Relaxed structures from a DFT study of SiH2 adsorbed on Si-terminated IrSi(011) (axes b < a < c)

They can include metastable forms and reference structures, such as a clean host or a free molecule. Learned potentials proposed many of the starting structures, and made any amorphous part.

A slab (H2Ir48Si49), relaxed in rev-vdW-DF2 with the first 48 atoms held:
99
Lattice="13.176 0 0 -5.5698 11.9409 0 0 0 22.5" pbc="T T F"
Si 6.923 2.416 6
Si -0.296 2.818 6
Si 2.237 5.401 6
Si 8.194 5.803 6
Si -2.449 8.386 6
Si 3.507 8.788 6
Si 6.04 11.371 6
Si -1.179 11.774 6
Ir 0.398 0.6 6.788
Ir 4.62 2.107 6.788
Ir 8.888 3.585 6.788
Ir -0.066 5.092 6.788
Ir 4.201 6.571 6.788
Ir 8.423 8.078 6.788
Ir -0.485 9.556 6.788
Ir 3.737 11.063 6.788
Ir 6.696 0.194 7.05
Ir 10.963 1.672 7.05
Ir 2.009 3.179 7.05
Ir 6.277 4.657 7.05
Ir -2.677 6.164 7.05
Ir 1.59 7.643 7.05
Ir 5.812 9.15 7.05
Ir -3.096 10.628 7.05
Si 2.703 0.961 7.837
Si 8.66 1.364 7.837
Si 11.193 3.947 7.837
Si 3.973 4.349 7.837
Si 6.506 6.932 7.837
Si -0.713 7.334 7.837
Si 1.82 9.917 7.837
Si 7.777 10.319 7.837
Si 12.434 0.724 8.916
Si 5.215 1.126 8.916
Si 7.747 3.709 8.916
Si 0.528 4.111 8.916
Si 3.061 6.694 8.916
Si 9.018 7.096 8.916
Si -1.625 9.68 8.916
Si 4.331 10.082 8.916
Ir 10.131 0.415 9.704
Ir 1.222 1.894 9.704
Ir 5.444 3.401 9.704
Ir 9.712 4.879 9.704
Ir 0.758 6.386 9.704
Ir 5.025 7.864 9.704
Ir -3.929 9.371 9.704
Ir 0.339 10.849 9.704
Ir 7.524 1.508 9.917
Ir -1.381 2.969 9.906
Ir 2.845 4.495 9.917
Ir 2.428 8.94 9.914
Ir 6.64 10.469 9.903
Ir -2.26 11.933 9.915
Ir 7.124 5.993 9.959
Ir -1.849 7.462 9.964
Si 3.512 2.278 10.739
Si 9.507 2.65 10.735
Si -1.152 5.241 10.719
Si 7.318 8.27 10.706
Si 0.148 8.622 10.743
Si 2.629 11.23 10.736
Si -4.556 11.614 10.746
Si 4.83 5.624 10.768
Si 0.106 2.153 11.881
Si 6.128 2.511 11.884
Si 8.59 5.128 11.868
Si 1.453 5.495 11.878
Si 3.911 8.094 11.881
Si -3.241 8.459 11.871
Si -0.777 11.096 11.88
Si 5.256 11.436 11.878
Ir 5.988 9.205 12.538
Ir 6.849 0.285 12.583
Ir 10.982 1.833 12.583
Ir 2.152 3.28 12.585
Ir 6.295 4.822 12.646
Ir 1.616 7.825 12.614
Ir -3.088 10.796 12.588
Ir 4.188 1.342 12.793
Ir 8.377 2.872 12.795
Ir -0.508 4.355 12.801
Ir 3.684 5.861 12.823
Ir -2.583 6.268 12.775
Ir -1 8.846 12.783
Ir 3.319 10.289 12.786
Ir 7.488 11.839 12.807
Ir 7.976 7.294 12.961
Si 9.101 0.627 13.409
Si 1.86 1.061 13.409
Si 4.408 3.616 13.43
Si 10.358 3.991 13.413
Si -0.247 6.62 13.427
Si 8.204 9.621 13.413
Si 0.972 10.017 13.41
Si 5.643 7.017 13.461
Si 9.394 6.691 14.771
H 8.929 5.542 15.618
H -3.251 7.746 15.692

A slab (H2Ir48Si49), relaxed in rev-vdW-DF2 with the first 48 atoms held:
99
Lattice="13.176 0 0 -5.5698 11.9409 0 0 0 22.5" pbc="T T F"
Si 6.923 2.416 6
Si -0.296 2.818 6
Si 2.237 5.401 6
Si 8.194 5.803 6
Si -2.449 8.386 6
Si 3.507 8.788 6
Si 6.04 11.371 6
Si -1.179 11.774 6
Ir 0.398 0.6 6.788
Ir 4.62 2.107 6.788
Ir 8.888 3.585 6.788
Ir -0.066 5.092 6.788
Ir 4.201 6.571 6.788
Ir 8.423 8.078 6.788
Ir -0.485 9.556 6.788
Ir 3.737 11.063 6.788
Ir 6.696 0.194 7.05
Ir 10.963 1.672 7.05
Ir 2.009 3.179 7.05
Ir 6.277 4.657 7.05
Ir -2.677 6.164 7.05
Ir 1.59 7.643 7.05
Ir 5.812 9.15 7.05
Ir -3.096 10.628 7.05
Si 2.703 0.961 7.837
Si 8.66 1.364 7.837
Si 11.193 3.947 7.837
Si 3.973 4.349 7.837
Si 6.506 6.932 7.837
Si -0.713 7.334 7.837
Si 1.82 9.917 7.837
Si 7.777 10.319 7.837
Si 12.434 0.724 8.916
Si 5.215 1.126 8.916
Si 7.747 3.709 8.916
Si 0.528 4.111 8.916
Si 3.061 6.694 8.916
Si 9.018 7.096 8.916
Si -1.625 9.68 8.916
Si 4.331 10.082 8.916
Ir 10.131 0.415 9.704
Ir 1.222 1.894 9.704
Ir 5.444 3.401 9.704
Ir 9.712 4.879 9.704
Ir 0.758 6.386 9.704
Ir 5.025 7.864 9.704
Ir -3.929 9.371 9.704
Ir 0.339 10.849 9.704
Ir 7.525 1.502 9.915
Ir -1.375 2.981 9.919
Ir 2.843 4.487 9.909
Ir 7.103 5.962 9.915
Ir -1.86 7.465 9.906
Ir 2.43 8.954 9.897
Ir 6.642 10.459 9.918
Ir -2.259 11.932 9.912
Si 3.526 2.266 10.73
Si 9.505 2.657 10.745
Si 7.319 8.236 10.748
Si 0.107 8.638 10.698
Si 2.626 11.231 10.733
Si -4.551 11.603 10.739
Si -1.192 5.269 10.752
Si 4.783 5.645 10.814
Si 1.431 5.447 11.837
Si 0.102 2.117 11.874
Si 6.142 2.494 11.878
Si 8.601 5.132 11.889
Si 3.957 8.097 11.85
Si -3.22 8.44 11.893
Si -0.767 11.062 11.886
Si 5.266 11.455 11.883
Ir 2.17 3.25 12.541
Ir 1.675 7.786 12.45
Ir 6.842 0.269 12.589
Ir 10.974 1.847 12.598
Ir 6.263 4.852 12.599
Ir -2.515 6.234 12.629
Ir 5.961 9.232 12.607
Ir -3.063 10.784 12.574
Ir 4.2 1.326 12.799
Ir 8.365 2.88 12.798
Ir -0.478 4.305 12.759
Ir 7.995 7.31 12.817
Ir -0.964 8.769 12.788
Ir 3.317 10.289 12.778
Ir 7.504 11.823 12.807
Ir 3.651 5.871 13.084
Si 9.094 0.629 13.401
Si 1.874 1.043 13.415
Si 4.422 3.602 13.415
Si 10.353 4.033 13.428
Si 8.23 9.59 13.408
Si 0.978 9.977 13.386
Si 5.688 7.034 13.48
Si -0.265 6.554 13.646
H 2.818 5.572 14.719
Si 1.843 6.89 14.651
H 2.214 7.759 15.812

A slab (H2Ir48Si49), relaxed in rev-vdW-DF2 with the first 48 atoms held:
99
Lattice="13.176 0 0 -5.5698 11.9409 0 0 0 22.5" pbc="T T F"
Si 6.923 2.416 6
Si -0.296 2.818 6
Si 2.237 5.401 6
Si 8.194 5.803 6
Si -2.449 8.386 6
Si 3.507 8.788 6
Si 6.04 11.371 6
Si -1.179 11.774 6
Ir 0.398 0.6 6.788
Ir 4.62 2.107 6.788
Ir 8.888 3.585 6.788
Ir -0.066 5.092 6.788
Ir 4.201 6.571 6.788
Ir 8.423 8.078 6.788
Ir -0.485 9.556 6.788
Ir 3.737 11.063 6.788
Ir 6.696 0.194 7.05
Ir 10.963 1.672 7.05
Ir 2.009 3.179 7.05
Ir 6.277 4.657 7.05
Ir -2.677 6.164 7.05
Ir 1.59 7.643 7.05
Ir 5.812 9.15 7.05
Ir -3.096 10.628 7.05
Si 2.703 0.961 7.837
Si 8.66 1.364 7.837
Si 11.193 3.947 7.837
Si 3.973 4.349 7.837
Si 6.506 6.932 7.837
Si -0.713 7.334 7.837
Si 1.82 9.917 7.837
Si 7.777 10.319 7.837
Si 12.434 0.724 8.916
Si 5.215 1.126 8.916
Si 7.747 3.709 8.916
Si 0.528 4.111 8.916
Si 3.061 6.694 8.916
Si 9.018 7.096 8.916
Si -1.625 9.68 8.916
Si 4.331 10.082 8.916
Ir 10.131 0.415 9.704
Ir 1.222 1.894 9.704
Ir 5.444 3.401 9.704
Ir 9.712 4.879 9.704
Ir 0.758 6.386 9.704
Ir 5.025 7.864 9.704
Ir -3.929 9.371 9.704
Ir 0.339 10.849 9.704
Ir 7.519 1.501 9.9
Ir -1.375 2.98 9.918
Ir 2.841 4.494 9.92
Ir 7.117 5.969 9.914
Ir -1.849 7.471 9.913
Ir 6.639 10.456 9.916
Ir -2.263 11.932 9.91
Ir 2.428 8.959 9.969
Si 3.514 2.273 10.741
Si 9.501 2.652 10.741
Si -1.174 5.262 10.747
Si 4.828 5.634 10.734
Si 0.115 8.631 10.73
Si 2.63 11.242 10.744
Si -4.556 11.606 10.742
Si 7.32 8.249 10.757
Si 3.94 8.131 11.846
Si -0.785 11.119 11.849
Si 0.117 2.142 11.881
Si 6.146 2.507 11.871
Si 8.614 5.138 11.887
Si 1.46 5.496 11.879
Si -3.22 8.477 11.882
Si 5.237 11.435 11.906
Ir 6.877 0.303 12.558
Ir 10.979 1.834 12.581
Ir 2.173 3.278 12.59
Ir 6.308 4.834 12.585
Ir -2.51 6.268 12.61
Ir 5.975 9.251 12.627
Ir -3.065 10.809 12.591
Ir 1.666 7.769 12.747
Ir 4.207 1.351 12.802
Ir 8.385 2.882 12.807
Ir -0.483 4.33 12.799
Ir 3.715 5.863 12.801
Ir 8.019 7.326 12.818
Ir -0.962 8.851 12.814
Ir 7.499 11.842 12.801
Ir 3.283 10.261 12.97
Si 1.869 1.063 13.414
Si 4.43 3.629 13.416
Si 10.363 4.04 13.407
Si 5.696 7.02 13.394
Si 8.234 9.61 13.423
Si 0.905 10.109 13.417
Si 9.107 0.643 13.454
Si -0.27 6.601 13.451
Si 2.842 8.553 14.681
H 4.033 7.876 15.293
H 1.955 8.897 15.853

A slab (H2Ir48Si49), relaxed in rev-vdW-DF2 with the first 48 atoms held:
99
Lattice="13.176 0 0 -5.5698 11.9409 0 0 0 22.5" pbc="T T F"
Si 6.923 2.416 6
Si -0.296 2.818 6
Si 2.237 5.401 6
Si 8.194 5.803 6
Si -2.449 8.386 6
Si 3.507 8.788 6
Si 6.04 11.371 6
Si -1.179 11.774 6
Ir 0.398 0.6 6.788
Ir 4.62 2.107 6.788
Ir 8.888 3.585 6.788
Ir -0.066 5.092 6.788
Ir 4.201 6.571 6.788
Ir 8.423 8.078 6.788
Ir -0.485 9.556 6.788
Ir 3.737 11.063 6.788
Ir 6.696 0.194 7.05
Ir 10.963 1.672 7.05
Ir 2.009 3.179 7.05
Ir 6.277 4.657 7.05
Ir -2.677 6.164 7.05
Ir 1.59 7.643 7.05
Ir 5.812 9.15 7.05
Ir -3.096 10.628 7.05
Si 2.703 0.961 7.837
Si 8.66 1.364 7.837
Si 11.193 3.947 7.837
Si 3.973 4.349 7.837
Si 6.506 6.932 7.837
Si -0.713 7.334 7.837
Si 1.82 9.917 7.837
Si 7.777 10.319 7.837
Si 12.434 0.724 8.916
Si 5.215 1.126 8.916
Si 7.747 3.709 8.916
Si 0.528 4.111 8.916
Si 3.061 6.694 8.916
Si 9.018 7.096 8.916
Si -1.625 9.68 8.916
Si 4.331 10.082 8.916
Ir 10.131 0.415 9.704
Ir 1.222 1.894 9.704
Ir 5.444 3.401 9.704
Ir 9.712 4.879 9.704
Ir 0.758 6.386 9.704
Ir 5.025 7.864 9.704
Ir -3.929 9.371 9.704
Ir 0.339 10.849 9.704
Ir 7.528 1.505 9.92
Ir 7.117 5.96 9.913
Ir -1.838 7.479 9.919
Ir 2.424 8.952 9.931
Ir 6.644 10.463 9.925
Ir -2.261 11.934 9.912
Ir -1.365 3.01 9.952
Ir 2.87 4.504 9.996
Si 3.543 2.253 10.73
Si 7.322 8.242 10.733
Si -4.551 11.608 10.739
Si 9.51 2.652 10.752
Si -1.178 5.27 10.762
Si 4.839 5.651 10.765
Si 0.133 8.639 10.758
Si 2.623 11.235 10.754
Si 1.449 5.503 11.759
Si 0.105 2.124 11.875
Si 6.143 2.488 11.864
Si 8.594 5.107 11.878
Si 3.876 8.09 11.893
Si -3.226 8.447 11.879
Si -0.763 11.106 11.877
Si 5.244 11.454 11.88
Ir 6.848 0.296 12.617
Ir 10.989 1.871 12.619
Ir 6.246 4.861 12.58
Ir -2.501 6.22 12.598
Ir 1.595 7.811 12.632
Ir 5.938 9.2 12.584
Ir -3.081 10.794 12.58
Ir 2.095 3.213 12.708
Ir 4.182 1.343 12.815
Ir 8.365 2.884 12.808
Ir 8.011 7.298 12.786
Ir -1.004 8.872 12.813
Ir 3.314 10.305 12.808
Ir 7.472 11.804 12.791
Ir -0.413 4.349 12.942
Ir 3.557 5.767 13.121
Si 9.106 0.645 13.426
Si 5.684 7.012 13.409
Si 8.212 9.58 13.393
Si 0.976 10.032 13.436
Si 1.847 0.994 13.457
Si 4.499 3.563 13.483
Si 10.349 4.036 13.455
Si -0.311 6.68 13.464
Si 1.603 4.893 14.296
H 3.708 6.415 14.591
H 1.487 4.949 15.785

A slab (H2Ir48Si49), relaxed in rev-vdW-DF2 with the first 48 atoms held:
99
Lattice="13.176 0 0 -5.5698 11.9409 0 0 0 22.5" pbc="T T F"
Si 6.923 2.416 6
Si -0.296 2.818 6
Si 2.237 5.401 6
Si 8.194 5.803 6
Si -2.449 8.386 6
Si 3.507 8.788 6
Si 6.04 11.371 6
Si -1.179 11.774 6
Ir 0.398 0.6 6.788
Ir 4.62 2.107 6.788
Ir 8.888 3.585 6.788
Ir -0.066 5.092 6.788
Ir 4.201 6.571 6.788
Ir 8.423 8.078 6.788
Ir -0.485 9.556 6.788
Ir 3.737 11.063 6.788
Ir 6.696 0.194 7.05
Ir 10.963 1.672 7.05
Ir 2.009 3.179 7.05
Ir 6.277 4.657 7.05
Ir -2.677 6.164 7.05
Ir 1.59 7.643 7.05
Ir 5.812 9.15 7.05
Ir -3.096 10.628 7.05
Si 2.703 0.961 7.837
Si 8.66 1.364 7.837
Si 11.193 3.947 7.837
Si 3.973 4.349 7.837
Si 6.506 6.932 7.837
Si -0.713 7.334 7.837
Si 1.82 9.917 7.837
Si 7.777 10.319 7.837
Si 12.434 0.724 8.916
Si 5.215 1.126 8.916
Si 7.747 3.709 8.916
Si 0.528 4.111 8.916
Si 3.061 6.694 8.916
Si 9.018 7.096 8.916
Si -1.625 9.68 8.916
Si 4.331 10.082 8.916
Ir 10.131 0.415 9.704
Ir 1.222 1.894 9.704
Ir 5.444 3.401 9.704
Ir 9.712 4.879 9.704
Ir 0.758 6.386 9.704
Ir 5.025 7.864 9.704
Ir -3.929 9.371 9.704
Ir 0.339 10.849 9.704
Ir 7.53 1.503 9.909
Ir -1.386 2.977 9.916
Ir 2.827 4.48 9.906
Ir 7.117 5.969 9.898
Ir -1.847 7.474 9.919
Ir 2.428 8.947 9.912
Ir 6.642 10.458 9.915
Ir -2.259 11.937 9.919
Si -1.171 5.251 10.749
Si 4.795 5.652 10.698
Si 7.313 8.246 10.733
Si 0.136 8.618 10.739
Si 2.643 11.222 10.73
Si -4.554 11.613 10.745
Si 3.495 2.284 10.752
Si 9.47 2.66 10.814
Si 6.118 2.464 11.837
Si 0.112 2.149 11.889
Si 8.645 5.115 11.85
Si 1.468 5.456 11.893
Si 3.921 8.078 11.886
Si -3.222 8.471 11.884
Si -0.781 11.075 11.874
Si 5.26 11.452 11.877
Ir 6.858 0.266 12.541
Ir 6.363 4.803 12.453
Ir 10.95 1.868 12.6
Ir 2.173 3.25 12.63
Ir -2.527 6.249 12.609
Ir 1.625 7.8 12.575
Ir 5.96 9.227 12.589
Ir -3.084 10.804 12.599
Ir 4.21 1.321 12.76
Ir -0.493 4.327 12.818
Ir 3.724 5.785 12.789
Ir 8.005 7.306 12.779
Ir -0.984 8.84 12.807
Ir 3.317 10.283 12.798
Ir 7.483 11.838 12.799
Ir 8.339 2.887 13.084
Si 9.111 0.617 13.415
Si 1.864 1.05 13.428
Si -0.258 6.606 13.409
Si 5.665 6.995 13.388
Si 8.212 9.587 13.401
Si 0.992 10.001 13.416
Si 10.376 4.05 13.48
Si 4.423 3.57 13.647
H 7.499 2.582 14.709
Si 6.532 3.906 14.653
H 6.908 4.772 15.816
